Relaxed crystal structures

SrHfP2 (I-42d), relaxed in r2SCAN:
{"group": "I-42d", "cell": {"a": 7.101, "c": 8.85}, "sites": [["Sr", "4a", 0, 0, 0], ["Hf", "4b", 0, 0, 0.5], ["P", "8d", 0.3089, 0.25, 0.125]]}
